Relaxed structures from a DFT study of Al on Ru's site at the prismatic ⟨a⟩ edge dislocation in Ru (P63/mmc)

They can include metastable forms and reference structures, such as a clean host or a free molecule. Learned potentials proposed many of the starting structures, and made any amorphous part.

The defect in the dipole's cell (AlRu647), relaxed in PBEsol with the first 420 atoms held:
648
Lattice="36.5623 0 0 1.2785 27.9945 0 0 0 8.4954" pbc="T T T"
Ru 24.765 1.202 0.001
Ru 27.54 1.221 0.001
Ru 21.99 1.262 0.001
Ru 30.333 1.317 0.001
Ru 19.19 1.385 0.001
Ru 33.139 1.44 0.001
Ru 16.396 1.511 0.001
Ru 13.59 1.647 0.001
Ru 35.95 1.571 0.001
Ru 2.203 1.706 0.001
Ru 5.069 1.844 0.001
Ru 10.767 1.772 0.001
Ru 7.897 1.909 0.001
Ru 26.142 3.534 0.001
Ru 20.654 3.629 0.001
Ru 23.401 3.554 0.001
Ru 28.887 3.576 0.001
Ru 17.89 3.741 0.001
Ru 31.65 3.666 0.001
Ru 34.426 3.784 0.001
Ru 0.657 3.914 0.001
Ru 15.121 3.865 0.001
Ru 12.313 3.998 0.001
Ru 3.474 4.056 0.001
Ru 9.509 4.143 0.001
Ru 6.395 4.243 0.001
Ru 22.066 5.915 0.001
Ru 24.777 5.869 0.001
Ru 27.488 5.876 0.001
Ru 30.207 5.932 0.001
Ru 19.352 6 0.001
Ru 32.933 6.026 0.001
Ru 16.627 6.112 0.001
Ru 35.669 6.143 0.001
Ru 13.882 6.231 0.001
Ru 1.887 6.271 0.001
Ru 4.671 6.44 0
Ru 8.126 6.424 0.002
Ru 11.076 6.373 0.001
Ru 20.774 8.295 0.001
Ru 18.115 8.397 0.001
Ru 34.137 8.417 0.001
Ru 15.479 8.521 0.001
Ru 36.764 8.554 0.001
Ru 2.775 8.739 0.001
Ru 12.884 8.674 0.001
Ru 5.314 8.927 0
Ru 10.343 8.872 0.001
Ru 7.816 8.973 0
Ru 16.89 10.828 0.001
Ru 1.378 11.002 0.001
Ru 14.286 10.968 0.001
Ru 11.699 11.111 0
Ru 3.963 11.15 0
Ru 9.12 11.232 0
Ru 6.54 11.268 0
Ru 15.657 13.281 0.001
Ru 2.6 13.446 0.001
Ru 13.059 13.422 0.001
Ru 10.453 13.534 0
Ru 5.211 13.555 0
Ru 7.834 13.588 0
Ru 14.404 15.726 0.001
Ru 3.868 15.844 0.001
Ru 11.784 15.834 0.001
Ru 6.508 15.903 0
Ru 9.151 15.898 0
Ru 15.769 18.034 0.001
Ru 2.503 18.141 0.001
Ru 13.133 18.141 0.001
Ru 5.159 18.216 0.001
Ru 7.822 18.243 0
Ru 10.483 18.217 0.001
Ru 17.189 20.329 0.001
Ru 1.092 20.422 0.001
Ru 14.523 20.439 0.001
Ru 3.776 20.514 0.001
Ru 11.845 20.524 0.001
Ru 6.469 20.566 0.001
Ru 9.158 20.57 0.001
Ru 15.982 22.708 0.001
Ru 2.343 22.786 0.001
Ru 13.249 22.813 0.001
Ru 5.077 22.868 0.001
Ru 7.804 22.904 0.001
Ru 10.526 22.884 0.001
Ru 20.261 24.809 0.001
Ru 17.467 24.945 0.001
Ru 34.643 24.894 0.001
Ru 37.432 25.022 0.001
Ru 3.651 25.136 0.001
Ru 14.694 25.067 0.001
Ru 6.417 25.216 0.001
Ru 9.171 25.229 0.001
Ru 11.925 25.176 0.001
Ru 21.782 27.03 0.001
Ru 30.282 26.962 0.001
Ru 33.114 27.098 0.001
Ru 18.981 27.157 0.001
Ru 35.924 27.229 0.001
Ru 16.175 27.292 0.001
Ru 2.173 27.36 0.001
Ru 13.38 27.418 0.001
Ru 4.981 27.483 0.001
Ru 10.567 27.534 0.001
Ru 7.786 27.562 0.001
Ru 26.152 0.435 2.125
Ru 23.372 0.461 2.125
Ru 28.958 0.516 2.125
Ru 20.559 0.578 2.125
Ru 31.766 0.639 2.125
Ru 17.763 0.703 2.125
Ru 14.957 0.839 2.125
Ru 34.579 0.771 2.125
Ru 0.827 0.902 2.125
Ru 3.659 1.037 2.125
Ru 12.157 0.965 2.125
Ru 6.496 1.134 2.125
Ru 9.307 1.102 2.125
Ru 22.014 2.82 2.125
Ru 24.768 2.768 2.125
Ru 27.522 2.782 2.125
Ru 19.245 2.928 2.125
Ru 30.288 2.863 2.125
Ru 16.472 3.05 2.125
Ru 33.07 2.978 2.125
Ru 35.86 3.106 2.125
Ru 2.108 3.243 2.125
Ru 13.678 3.187 2.125
Ru 10.872 3.315 2.124
Ru 4.968 3.399 2.125
Ru 7.934 3.515 2.124
Ru 23.413 5.112 2.125
Ru 26.134 5.093 2.125
Ru 28.861 5.13 2.125
Ru 20.689 5.183 2.125
Ru 31.595 5.213 2.125
Ru 17.957 5.288 2.125
Ru 34.339 5.323 2.125
Ru 0.541 5.446 2.125
Ru 15.217 5.404 2.125
Ru 12.43 5.527 2.125
Ru 3.346 5.568 2.125
Ru 6.318 5.638 2.125
Ru 9.603 5.611 2.124
Ru 19.414 7.556 2.125
Ru 16.748 7.666 2.125
Ru 35.508 7.695 2.125
Ru 1.57 7.84 2.125
Ru 14.112 7.795 2.125
Ru 4.108 8.04 2.125
Ru 6.596 8.019 2.122
Ru 11.534 7.96 2.124
Ru 9.025 8.075 2.125
Ru 18.169 9.961 2.125
Ru 15.552 10.085 2.125
Ru 36.681 10.11 2.125
Ru 12.957 10.219 2.124
Ru 2.706 10.267 2.124
Ru 5.28 10.43 2.124
Ru 10.38 10.374 2.124
Ru 7.823 10.495 2.124
Ru 16.926 12.399 2.125
Ru 14.328 12.541 2.125
Ru 1.331 12.571 2.125
Ru 3.927 12.704 2.124
Ru 11.735 12.678 2.124
Ru 6.529 12.803 2.124
Ru 9.135 12.777 2.124
Ru 15.679 14.852 2.125
Ru 2.579 14.997 2.124
Ru 13.073 14.981 2.124
Ru 5.198 15.096 2.124
Ru 7.83 15.126 2.124
Ru 10.457 15.081 2.124
Ru 14.427 17.294 2.125
Ru 3.847 17.399 2.124
Ru 11.796 17.395 2.124
Ru 6.497 17.454 2.124
Ru 9.149 17.451 2.124
Ru 15.822 19.598 2.125
Ru 2.46 19.695 2.125
Ru 13.163 19.7 2.124
Ru 5.136 19.769 2.124
Ru 7.815 19.795 2.124
Ru 10.493 19.772 2.124
Ru 17.312 21.883 2.125
Ru 1.005 21.973 2.125
Ru 14.585 21.995 2.125
Ru 3.73 22.066 2.125
Ru 6.45 22.121 2.124
Ru 9.16 22.127 2.124
Ru 11.872 22.081 2.124
Ru 18.818 24.131 2.125
Ru 36.076 24.216 2.125
Ru 2.289 24.333 2.125
Ru 16.049 24.255 2.125
Ru 5.052 24.422 2.124
Ru 10.537 24.442 2.125
Ru 13.284 24.367 2.125
Ru 7.796 24.463 2.124
Ru 20.35 26.348 2.125
Ru 34.553 26.429 2.125
Ru 17.544 26.485 2.125
Ru 14.748 26.611 2.125
Ru 37.363 26.559 2.125
Ru 3.606 26.682 2.125
Ru 11.949 26.733 2.125
Ru 6.4 26.777 2.125
Ru 9.174 26.795 2.124
Ru 24.765 1.202 4.249
Ru 27.54 1.221 4.249
Ru 21.99 1.262 4.249
Ru 30.333 1.317 4.249
Ru 19.19 1.385 4.249
Ru 33.139 1.44 4.249
Ru 16.396 1.511 4.249
Ru 13.59 1.647 4.249
Ru 35.95 1.571 4.249
Ru 2.203 1.706 4.249
Ru 5.069 1.844 4.248
Ru 10.767 1.772 4.249
Ru 7.897 1.909 4.248
Ru 26.142 3.534 4.249
Ru 20.654 3.629 4.249
Ru 23.401 3.554 4.249
Ru 28.887 3.576 4.249
Ru 17.89 3.741 4.249
Ru 31.65 3.666 4.249
Ru 34.426 3.784 4.249
Ru 0.657 3.914 4.249
Ru 15.121 3.864 4.249
Ru 12.313 3.998 4.249
Ru 3.474 4.056 4.248
Ru 9.509 4.143 4.249
Ru 6.395 4.243 4.249
Ru 22.066 5.915 4.249
Ru 24.777 5.869 4.249
Ru 27.488 5.876 4.249
Ru 30.207 5.932 4.249
Ru 19.352 6 4.249
Ru 32.933 6.026 4.249
Ru 16.627 6.112 4.249
Ru 35.669 6.143 4.249
Ru 13.882 6.231 4.248
Ru 1.887 6.271 4.248
Ru 4.671 6.439 4.248
Ru 8.126 6.424 4.25
Ru 11.076 6.373 4.249
Ru 20.774 8.295 4.249
Ru 18.115 8.397 4.249
Ru 34.137 8.417 4.249
Ru 15.479 8.521 4.249
Ru 36.764 8.554 4.249
Ru 2.775 8.739 4.248
Ru 12.884 8.674 4.248
Ru 5.314 8.927 4.248
Ru 10.343 8.872 4.249
Ru 7.816 8.973 4.247
Ru 16.89 10.828 4.249
Ru 1.378 11.002 4.248
Ru 14.286 10.968 4.249
Ru 11.699 11.111 4.248
Ru 3.963 11.15 4.248
Ru 9.12 11.232 4.248
Ru 6.54 11.268 4.248
Ru 15.657 13.281 4.249
Ru 2.6 13.446 4.248
Ru 13.059 13.422 4.248
Ru 10.453 13.534 4.248
Ru 5.211 13.555 4.248
Ru 7.834 13.588 4.248
Ru 14.404 15.726 4.248
Ru 3.868 15.844 4.248
Ru 11.784 15.834 4.248
Ru 6.508 15.903 4.248
Ru 9.151 15.898 4.248
Ru 15.769 18.034 4.249
Ru 2.503 18.141 4.248
Ru 13.133 18.141 4.248
Ru 5.159 18.216 4.248
Ru 7.822 18.243 4.248
Ru 10.483 18.217 4.248
Ru 17.189 20.329 4.249
Ru 1.092 20.422 4.249
Ru 14.523 20.439 4.248
Ru 3.776 20.514 4.248
Ru 11.845 20.524 4.248
Ru 6.469 20.566 4.248
Ru 9.158 20.57 4.248
Ru 15.982 22.708 4.249
Ru 2.343 22.786 4.249
Ru 13.249 22.813 4.248
Ru 5.077 22.868 4.248
Ru 7.804 22.904 4.248
Ru 10.526 22.884 4.248
Ru 20.261 24.809 4.249
Ru 17.467 24.945 4.249
Ru 34.643 24.894 4.249
Ru 37.432 25.022 4.249
Ru 3.651 25.136 4.249
Ru 14.694 25.067 4.249
Ru 6.417 25.216 4.248
Ru 9.171 25.229 4.248
Ru 11.925 25.176 4.248
Ru 21.782 27.03 4.249
Ru 30.282 26.962 4.249
Ru 33.114 27.098 4.249
Ru 18.981 27.157 4.249
Ru 35.924 27.229 4.249
Ru 16.175 27.292 4.249
Ru 2.173 27.36 4.249
Ru 13.38 27.418 4.249
Ru 4.981 27.483 4.249
Ru 10.567 27.534 4.248
Ru 7.786 27.562 4.248
Ru 26.152 0.435 6.373
Ru 23.372 0.461 6.373
Ru 28.958 0.516 6.373
Ru 20.559 0.578 6.373
Ru 31.766 0.639 6.373
Ru 17.763 0.703 6.373
Ru 14.957 0.839 6.372
Ru 34.579 0.771 6.373
Ru 0.827 0.902 6.372
Ru 3.659 1.037 6.372
Ru 12.157 0.965 6.373
Ru 6.496 1.134 6.372
Ru 9.307 1.102 6.372
Ru 22.014 2.82 6.373
Ru 24.768 2.768 6.373
Ru 27.522 2.782 6.373
Ru 19.245 2.928 6.373
Ru 30.288 2.863 6.373
Ru 16.472 3.05 6.373
Ru 33.07 2.978 6.373
Ru 35.86 3.106 6.372
Ru 2.108 3.243 6.372
Ru 13.678 3.187 6.373
Ru 10.872 3.315 6.372
Ru 4.968 3.399 6.372
Ru 7.934 3.515 6.372
Ru 23.413 5.112 6.373
Ru 26.134 5.093 6.373
Ru 28.861 5.13 6.373
Ru 20.689 5.183 6.373
Ru 31.595 5.213 6.373
Ru 17.957 5.288 6.373
Ru 34.339 5.323 6.372
Ru 0.541 5.446 6.372
Ru 15.217 5.404 6.373
Ru 12.43 5.527 6.373
Ru 3.346 5.568 6.373
Ru 6.318 5.638 6.373
Ru 9.602 5.611 6.372
Ru 19.414 7.556 6.373
Ru 16.748 7.666 6.373
Ru 35.508 7.695 6.373
Ru 1.57 7.84 6.373
Ru 14.112 7.795 6.372
Ru 4.108 8.04 6.372
Ru 6.596 8.019 6.37
Ru 11.534 7.96 6.372
Ru 9.025 8.075 6.372
Ru 18.169 9.961 6.373
Ru 15.552 10.085 6.372
Ru 36.681 10.11 6.372
Ru 12.957 10.219 6.372
Ru 2.706 10.267 6.372
Ru 5.28 10.43 6.371
Ru 10.38 10.374 6.372
Ru 7.823 10.495 6.371
Ru 16.926 12.399 6.372
Ru 14.328 12.541 6.372
Ru 1.331 12.571 6.372
Ru 3.927 12.704 6.372
Ru 11.735 12.678 6.372
Ru 6.529 12.803 6.371
Ru 9.135 12.777 6.371
Ru 15.679 14.852 6.372
Ru 2.579 14.997 6.372
Ru 13.073 14.981 6.372
Ru 5.198 15.096 6.371
Ru 7.83 15.126 6.372
Ru 10.457 15.081 6.371
Ru 14.427 17.294 6.372
Ru 3.847 17.399 6.372
Ru 11.796 17.395 6.372
Ru 6.497 17.454 6.372
Ru 9.149 17.451 6.372
Ru 15.822 19.598 6.372
Ru 2.46 19.695 6.372
Ru 13.163 19.7 6.372
Ru 5.136 19.769 6.372
Ru 7.815 19.795 6.372
Ru 10.493 19.772 6.372
Ru 17.312 21.883 6.372
Ru 1.005 21.973 6.372
Ru 14.585 21.995 6.372
Ru 3.73 22.066 6.372
Ru 6.45 22.121 6.372
Ru 9.16 22.127 6.372
Ru 11.872 22.081 6.372
Ru 18.818 24.131 6.372
Ru 36.076 24.216 6.373
Ru 2.289 24.333 6.372
Ru 16.049 24.255 6.372
Ru 5.052 24.422 6.372
Ru 10.537 24.442 6.372
Ru 13.284 24.367 6.372
Ru 7.796 24.463 6.372
Ru 20.35 26.348 6.372
Ru 34.553 26.429 6.373
Ru 17.544 26.485 6.372
Ru 14.748 26.611 6.372
Ru 37.363 26.559 6.372
Ru 3.606 26.682 6.372
Ru 11.949 26.733 6.372
Ru 6.4 26.777 6.372
Ru 9.174 26.795 6.372
Ru 23.444 8.225 0.002
Ru 26.122 8.2 0.001
Ru 28.802 8.227 0.001
Ru 31.477 8.304 0.002
Ru 24.786 10.543 0.002
Ru 27.44 10.54 0.002
Ru 22.143 10.602 0.001
Ru 30.09 10.597 0.003
Ru 19.509 10.703 0.002
Ru 32.725 10.704 0.001
Ru 35.343 10.842 0.001
Ru 23.48 12.916 0.001
Ru 26.106 12.865 0.001
Ru 28.74 12.896 0.001
Ru 20.865 13.018 0.002
Ru 31.357 13.002 0.002
Ru 18.258 13.145 0.001
Ru 33.964 13.14 0.002
Ru 36.562 13.297 0.001
Ru 22.205 15.32 0
Ru 30.003 15.295 0.001
Ru 32.604 15.427 0.001
Ru 19.613 15.457 0.001
Ru 17.012 15.596 0.002
Ru 35.199 15.59 0.001
Ru 1.245 15.732 0.001
Ru 23.565 17.626 0.006
Ru 31.23 17.731 0.006
Ru 20.987 17.777 0.003
Ru 18.39 17.91 0.002
Ru 33.816 17.888 0.002
Ru 36.428 18.024 0.002
Ru 24.924 19.918 0.032
Ru 29.832 19.959 0.016
Ru 19.829 20.2 0.002
Ru 32.367 20.159 0
Ru 34.992 20.303 0.002
Ru 24.323 22.383 0.004
Ru 27.604 22.363 0.013
Ru 30.593 22.43 0.002
Ru 21.505 22.469 0.001
Ru 18.721 22.591 0.001
Ru 33.398 22.553 0.001
Ru 36.162 22.677 0.001
Ru 25.995 24.484 0
Ru 28.969 24.594 0.002
Ru 23.066 24.683 0
Ru 31.829 24.755 0.001
Ru 24.631 26.895 0.001
Ru 27.443 26.862 0.001
Ru 24.78 7.427 2.125
Ru 27.47 7.431 2.125
Ru 22.091 7.471 2.125
Ru 30.161 7.485 2.125
Ru 32.847 7.575 2.125
Ru 23.453 9.78 2.125
Ru 26.114 9.75 2.125
Ru 28.779 9.777 2.125
Ru 20.804 9.856 2.125
Ru 31.433 9.859 2.125
Ru 34.069 9.975 2.125
Ru 24.792 12.106 2.125
Ru 27.43 12.091 2.125
Ru 22.154 12.162 2.125
Ru 30.062 12.161 2.125
Ru 19.535 12.271 2.125
Ru 32.69 12.265 2.125
Ru 35.297 12.41 2.125
Ru 26.09 14.39 2.125
Ru 28.735 14.429 2.126
Ru 23.489 14.471 2.125
Ru 20.879 14.577 2.125
Ru 31.331 14.561 2.125
Ru 18.283 14.716 2.125
Ru 33.936 14.703 2.125
Ru 36.532 14.86 2.125
Al 27.405 16.677 2.126
Ru 24.838 16.76 2.125
Ru 29.96 16.846 2.126
Ru 22.26 16.886 2.125
Ru 19.659 17.03 2.125
Ru 32.543 16.996 2.125
Ru 17.049 17.167 2.125
Ru 35.151 17.156 2.125
Ru 1.212 17.294 2.125
Ru 26.18 19.047 2.126
Ru 23.61 19.125 2.125
Ru 28.587 19.102 2.125
Ru 21.067 19.328 2.125
Ru 31.159 19.256 2.125
Ru 33.73 19.448 2.125
Ru 18.464 19.474 2.125
Ru 36.36 19.582 2.125
Ru 22.854 21.625 2.125
Ru 25.772 21.57 2.122
Ru 29.275 21.56 2.126
Ru 32.057 21.727 2.125
Ru 20.053 21.765 2.125
Ru 34.832 21.856 2.125
Ru 27.529 23.759 2.125
Ru 24.423 23.866 2.125
Ru 30.467 23.946 2.125
Ru 21.626 23.998 2.125
Ru 33.281 24.085 2.125
Ru 26.041 26.089 2.125
Ru 23.169 26.226 2.125
Ru 28.869 26.153 2.125
Ru 31.738 26.294 2.125
Ru 23.444 8.225 4.249
Ru 26.122 8.2 4.25
Ru 28.802 8.227 4.25
Ru 31.477 8.304 4.249
Ru 24.786 10.543 4.248
Ru 27.44 10.54 4.249
Ru 22.143 10.602 4.249
Ru 30.09 10.597 4.248
Ru 19.509 10.703 4.249
Ru 32.725 10.704 4.249
Ru 35.343 10.842 4.248
Ru 23.48 12.916 4.249
Ru 28.74 12.896 4.25
Ru 20.865 13.018 4.249
Ru 31.357 13.002 4.249
Ru 18.258 13.145 4.249
Ru 33.964 13.14 4.248
Ru 36.562 13.297 4.248
Ru 30.003 15.295 4.25
Ru 32.604 15.427 4.249
Ru 19.612 15.457 4.249
Ru 17.012 15.597 4.248
Ru 35.199 15.59 4.249
Ru 1.245 15.731 4.248
Ru 23.565 17.626 4.245
Ru 31.23 17.731 4.245
Ru 20.986 17.777 4.248
Ru 18.39 17.91 4.248
Ru 33.816 17.888 4.247
Ru 36.428 18.024 4.248
Ru 24.923 19.918 4.218
Ru 29.832 19.959 4.233
Ru 19.829 20.201 4.248
Ru 34.992 20.303 4.248
Ru 24.324 22.383 4.247
Ru 27.604 22.362 4.237
Ru 30.593 22.43 4.248
Ru 21.505 22.469 4.249
Ru 18.721 22.591 4.249
Ru 33.398 22.553 4.25
Ru 36.161 22.676 4.249
Ru 28.969 24.594 4.248
Ru 31.83 24.755 4.249
Ru 24.631 26.895 4.249
Ru 27.443 26.862 4.249
Ru 26.106 12.865 4.25
Ru 24.81 15.223 4.252
Ru 27.405 15.184 4.284
Ru 22.205 15.32 4.25
Ru 26.129 17.504 4.274
Ru 28.65 17.573 4.275
Ru 22.413 20.04 4.252
Ru 27.351 19.986 4.338
Ru 32.368 20.159 4.25
Ru 25.996 24.484 4.251
Ru 23.066 24.683 4.25
Ru 24.779 7.426 6.373
Ru 27.47 7.431 6.373
Ru 22.092 7.471 6.373
Ru 30.162 7.484 6.373
Ru 32.846 7.576 6.373
Ru 23.453 9.778 6.373
Ru 26.114 9.753 6.373
Ru 28.779 9.78 6.373
Ru 20.803 9.855 6.373
Ru 31.434 9.856 6.373
Ru 34.07 9.973 6.373
Ru 24.784 12.094 6.373
Ru 27.43 12.089 6.373
Ru 30.071 12.15 6.373
Ru 22.152 12.163 6.373
Ru 19.534 12.27 6.373
Ru 32.692 12.266 6.373
Ru 35.299 12.408 6.372
Ru 26.095 14.399 6.373
Ru 28.737 14.433 6.373
Ru 23.486 14.462 6.373
Ru 20.879 14.575 6.373
Ru 31.336 14.551 6.373
Ru 18.28 14.715 6.373
Ru 33.937 14.701 6.373
Ru 36.535 14.859 6.373
Ru 27.401 16.725 6.373
Ru 24.814 16.759 6.373
Ru 29.983 16.839 6.373
Ru 22.242 16.888 6.373
Ru 19.654 17.03 6.373
Ru 32.56 16.996 6.373
Ru 17.049 17.168 6.373
Ru 35.156 17.157 6.373
Ru 1.212 17.294 6.372
Ru 26.111 19.015 6.373
Ru 23.601 19.128 6.373
Ru 28.643 19.059 6.373
Ru 21.058 19.322 6.373
Ru 31.167 19.255 6.373
Ru 33.737 19.443 6.373
Ru 18.461 19.474 6.373
Ru 36.363 19.582 6.373
Ru 22.859 21.624 6.372
Ru 25.794 21.561 6.373
Ru 29.258 21.551 6.374
Ru 32.049 21.725 6.373
Ru 20.055 21.764 6.373
Ru 34.831 21.856 6.373
Ru 27.534 23.747 6.372
Ru 24.426 23.852 6.372
Ru 30.464 23.938 6.373
Ru 21.625 23.998 6.372
Ru 33.281 24.085 6.373
Ru 26.04 26.087 6.373
Ru 23.171 26.225 6.373
Ru 28.871 26.15 6.373
Ru 31.735 26.292 6.373
Ru 27.351 19.986 8.409
Ru 24.81 15.223 8.494
Ru 27.405 15.184 8.463
Ru 26.129 17.504 8.474
Ru 28.649 17.574 8.471
Ru 22.413 20.04 8.494
